Relaxed crystal structures

ErTaC2 (R-3m), relaxed in r2SCAN:
{"group": "R-3m", "cell": {"a": 3.277, "c": 16.583}, "sites": [["Er", "3a", 0, 0, 0], ["Ta", "3b", 0, 0, 0.5], ["C", "6c", 0, 0, 0.2401]]}

ErWC2 (R-3m), relaxed in r2SCAN:
{"group": "R-3m", "cell": {"a": 3.206, "c": 16.447}, "sites": [["Er", "3a", 0, 0, 0], ["W", "3b", 0, 0, 0.5], ["C", "6c", 0, 0, 0.2388]]}

HfTaAlC (P-6m2), relaxed in LDA:
{"group": "P-6m2", "cell": {"a": 3.118, "c": 13.978}, "sites": [["Hf", "2g", 0, 0, 0.3343], ["Ta", "2h", "1/3", "2/3", 0.1556], ["Al", "1a", 0, 0, 0], ["Al", "1d", "1/3", "2/3", 0.5], ["C", "2i", "2/3", "1/3", 0.2423]]}
